Relaxed structures: R-3m PdCoO2(0001) on F-43m ZnS(111)B

7 cells of PdCoO2(0001) on 4 of ZnS(111)B, with [5-4-10] along [10-1]; the film is strained by +1.9% and +1.9% in the plane and −0.5% along its normal. The learned potential PET-MAD placed the film on the substrate, for up to three pairs of terminations. DFT then relaxed up to 6 Å on each side of the interface, with the rest of the substrate held and the rest of the film rigid, and the same atoms of each slab alone.

The interface (14 Co, 28 O, 14 Pd, 32 S and 32 Zn atoms), relaxed in r2SCAN+rVV10:
120
Lattice="7.595 0 0 3.7975 6.5775 0 0 0 50.4" pbc="T T F"
S 5.033 0.703 7.411
Zn 3.96 1.877 9.005
Zn 9.3 5.765 9.013
Zn 7.683 2.244 9.712
S 2.047 3.372 9.767
Zn 5.662 5.463 9.979
S 7.522 0.006 10.109
S 5.664 3.227 10.105
S 7.532 6.544 10.379
Zn 1.961 3.324 12.195
Zn 7.583 0.013 12.458
Zn 5.701 3.275 12.457
Zn 7.558 6.557 12.635
S 5.692 1.096 13.245
S 1.864 1.172 13.206
S 7.644 4.317 13.205
S 3.797 4.386 13.185
Zn 1.899 1.096 15.537
Zn 5.696 1.096 15.537
Zn 3.798 4.385 15.537
Zn 7.595 4.385 15.537
S 3.798 2.192 16.312
S 7.595 2.192 16.312
S 5.696 5.481 16.312
S 9.494 5.481 16.312
Zn 3.798 2.192 18.637
Zn 7.595 2.192 18.637
Zn 5.696 5.481 18.637
Zn 9.494 5.481 18.637
S 0 0 19.413
S 3.798 0 19.413
S 1.899 3.289 19.413
S 5.696 3.289 19.413
Zn 0 0 21.738
Zn 3.798 0 21.738
Zn 1.899 3.289 21.738
Zn 5.696 3.289 21.738
S 1.899 1.096 22.513
S 5.696 1.096 22.513
S 3.798 4.385 22.513
S 7.595 4.385 22.513
Zn 1.899 1.096 24.839
Zn 5.696 1.096 24.839
Zn 3.798 4.385 24.839
Zn 7.595 4.385 24.839
S 3.798 2.192 25.614
S 7.595 2.192 25.614
S 5.696 5.481 25.614
S 9.494 5.481 25.614
Zn 3.79 2.158 27.914
Zn 7.628 2.201 27.914
Zn 5.672 5.503 27.914
Zn 9.495 5.48 28.039
S 5.696 3.287 28.574
S 0.033 0.05 28.769
S 3.738 0.001 28.769
S 1.927 3.233 28.77
Zn 5.696 3.286 30.89
Zn 0.492 0.226 31.103
Zn 3.352 0.306 31.103
Zn 1.85 2.743 31.104
S 5.636 1.04 31.398
S 7.671 4.357 31.398
S 3.78 4.46 31.398
Pd 1.898 1.092 33.023
Pd 6.69 0.278 33.322
Pd 4.663 1.919 33.323
Pd 7.391 3.074 33.323
Pd 2.595 3.93 33.323
Pd 5.031 4.86 33.324
Pd 7.804 5.649 33.323
O 1.897 1.093 35.288
O 6.798 0.143 35.355
O 4.583 2.049 35.356
O 7.321 2.942 35.356
O 2.421 3.902 35.354
O 5.179 4.867 35.356
O 7.865 5.813 35.355
Co 3.513 0.789 36.276
Co 6.235 1.715 36.285
Co 8.947 2.645 36.275
Co 4.064 3.603 36.285
Co 6.785 4.539 36.285
Co 9.492 5.478 36.284
Co 4.623 6.424 36.276
O 5.147 0.468 37.22
O 7.865 1.4 37.218
O 2.976 2.349 37.218
O 5.694 3.286 37.219
O 8.409 4.221 37.22
O 3.528 5.169 37.22
O 6.242 6.109 37.218
Pd 5.151 0.468 39.213
Pd 7.864 1.407 39.213
Pd 2.981 2.347 39.213
Pd 5.694 3.287 39.213
Pd 8.406 4.226 39.213
Pd 3.524 5.166 39.213
Pd 6.236 6.106 39.213
O 5.149 0.47 41.179
O 7.861 1.409 41.179
O 2.979 2.349 41.179
O 5.691 3.289 41.179
O 8.404 4.228 41.179
O 3.521 5.168 41.179
O 6.234 6.108 41.179
Co 6.776 0.158 42.14
Co 1.894 1.098 42.14
Co 4.606 2.038 42.14
Co 7.319 2.977 42.14
Co 2.436 3.917 42.14
Co 5.149 4.856 42.14
Co 7.861 5.796 42.14
O 3.522 0.786 42.984
O 6.235 1.725 42.984
O 8.947 2.665 42.984
O 4.065 3.605 42.984
O 6.777 4.544 42.984
O 9.49 5.484 42.984
O 4.607 6.423 42.984

The strained slab of R-3m PdCoO2(0001) alone (14 Co, 28 O and 14 Pd atoms), relaxed in r2SCAN+rVV10:
56
Lattice="7.595 0 0 3.7975 6.5775 0 0 0 23.04" pbc="T T F"
Pd 6.786 0.161 6.685
Pd 1.903 1.1 6.686
Pd 4.616 2.04 6.686
Pd 7.328 2.979 6.685
Pd 2.446 3.919 6.685
Pd 5.158 4.859 6.686
Pd 7.871 5.798 6.686
O 6.779 0.155 8.716
O 1.897 1.095 8.716
O 4.609 2.034 8.716
O 7.322 2.974 8.716
O 2.439 3.913 8.716
O 5.152 4.853 8.716
O 7.864 5.793 8.716
Co 3.524 0.781 9.651
Co 6.237 1.721 9.651
Co 8.949 2.661 9.651
Co 4.066 3.6 9.651
Co 6.779 4.54 9.651
Co 9.492 5.479 9.651
Co 4.609 6.419 9.651
O 5.151 0.468 10.591
O 7.864 1.407 10.591
O 2.981 2.347 10.591
O 5.694 3.287 10.591
O 8.407 4.226 10.591
O 3.524 5.166 10.591
O 6.237 6.106 10.591
Pd 5.15 0.467 12.588
Pd 7.862 1.407 12.588
Pd 2.98 2.346 12.588
Pd 5.692 3.286 12.588
Pd 8.405 4.226 12.588
Pd 3.522 5.165 12.588
Pd 6.235 6.105 12.588
O 5.147 0.469 14.554
O 7.86 1.409 14.554
O 2.977 2.349 14.554
O 5.69 3.288 14.554
O 8.402 4.228 14.554
O 3.52 5.167 14.554
O 6.232 6.107 14.554
Co 6.775 0.158 15.515
Co 1.893 1.097 15.515
Co 4.605 2.037 15.515
Co 7.318 2.977 15.515
Co 2.435 3.916 15.515
Co 5.148 4.856 15.515
Co 7.86 5.795 15.515
O 3.521 0.785 16.359
O 6.233 1.725 16.359
O 8.946 2.664 16.359
O 4.063 3.604 16.359
O 6.776 4.544 16.359
O 9.488 5.483 16.359
O 4.606 6.423 16.359

The interface (14 Co, 28 O, 14 Pd, 32 S and 32 Zn atoms), relaxed in r2SCAN+rVV10:
120
Lattice="7.595 0 0 3.7975 6.5775 0 0 0 48" pbc="T T F"
Zn 5.695 1.235 7.087
Zn 3.918 4.321 7.086
Zn 7.482 4.325 7.087
S 3.657 2.116 7.185
S 7.733 2.116 7.187
S 9.497 5.485 7.23
S 5.697 5.645 7.19
Zn 3.785 2.186 9.507
Zn 7.609 2.187 9.508
Zn 5.697 5.496 9.51
Zn 9.496 5.483 9.608
S 0.006 0.004 10.336
S 3.794 0.004 10.335
S 1.9 3.284 10.336
S 5.697 3.288 10.32
Zn 0 0 12.654
Zn 3.798 0 12.654
Zn 1.899 3.289 12.654
Zn 5.696 3.289 12.654
S 1.899 1.096 13.429
S 5.696 1.096 13.429
S 3.798 4.385 13.429
S 7.595 4.385 13.429
Zn 1.899 1.096 15.754
Zn 5.696 1.096 15.754
Zn 3.798 4.385 15.754
Zn 7.595 4.385 15.754
S 3.798 2.192 16.529
S 7.595 2.192 16.529
S 5.696 5.481 16.529
S 9.494 5.481 16.529
Zn 3.798 2.192 18.855
Zn 7.595 2.192 18.855
Zn 5.696 5.481 18.855
Zn 9.494 5.481 18.855
S 0 0 19.63
S 3.798 0 19.63
S 1.899 3.289 19.63
S 5.696 3.289 19.63
Zn 0 0 21.956
Zn 3.798 0 21.956
Zn 1.899 3.289 21.956
Zn 5.696 3.289 21.956
S 1.899 1.096 22.731
S 5.696 1.096 22.731
S 3.798 4.385 22.731
S 7.595 4.385 22.731
Zn 1.895 1.057 25.048
Zn 5.713 1.069 25.054
Zn 3.798 4.409 25.051
Zn 7.6 4.404 25.065
S 3.8 2.192 25.728
S 7.609 2.19 25.804
S 5.691 5.466 25.886
S 9.504 5.475 25.888
Zn 3.797 2.167 28.007
Zn 7.649 2.173 28.109
Zn 5.707 5.482 28.255
Zn 9.464 5.474 28.252
S 3.792 0.053 28.876
S 1.936 3.23 28.95
S 5.708 3.179 28.904
S 7.582 0.049 29.05
Zn 4.113 4.331 30.441
Pd 3.768 0.514 31.09
Pd 7.986 1.105 31.17
Pd 5.614 2.503 31.177
Pd 2.41 2.902 31.212
Pd 7.748 4.164 31.231
Pd 9.926 5.856 31.178
Pd 5.667 5.627 31.574
O 3.363 0.329 33.219
O 8.202 1.24 33.241
O 5.506 2.185 33.225
O 2.774 3.084 33.242
O 7.676 4.054 33.283
O 4.933 4.974 33.335
O 9.842 5.908 33.266
Co 4.964 0.607 34.188
Co 2.25 1.543 34.195
Co 7.128 2.481 34.196
Co 4.409 3.405 34.202
Co 9.299 4.356 34.205
Co 6.587 5.304 34.229
Co 3.863 6.238 34.218
O 6.582 0.923 35.136
O 3.874 1.845 35.135
O 8.755 2.786 35.14
O 6.043 3.732 35.145
O 3.325 4.662 35.146
O 8.222 5.624 35.137
O 5.503 6.562 35.142
Pd 6.585 0.914 37.135
Pd 3.873 1.854 37.135
Pd 8.755 2.793 37.135
Pd 6.043 3.733 37.135
Pd 3.33 4.673 37.135
Pd 8.213 5.612 37.135
Pd 5.5 6.552 37.135
O 6.583 0.912 39.1
O 3.87 1.852 39.1
O 8.753 2.791 39.1
O 6.04 3.731 39.1
O 3.328 4.671 39.1
O 8.21 5.61 39.1
O 5.498 6.55 39.1
Co 3.328 0.284 40.062
Co 8.211 1.224 40.062
Co 5.498 2.163 40.062
Co 2.786 3.103 40.062
Co 7.668 4.043 40.062
Co 4.956 4.982 40.062
Co 9.838 5.922 40.062
O 4.956 0.596 40.906
O 2.244 1.536 40.906
O 7.126 2.476 40.906
O 4.414 3.415 40.906
O 9.296 4.355 40.906
O 6.584 5.294 40.906
O 3.871 6.234 40.906
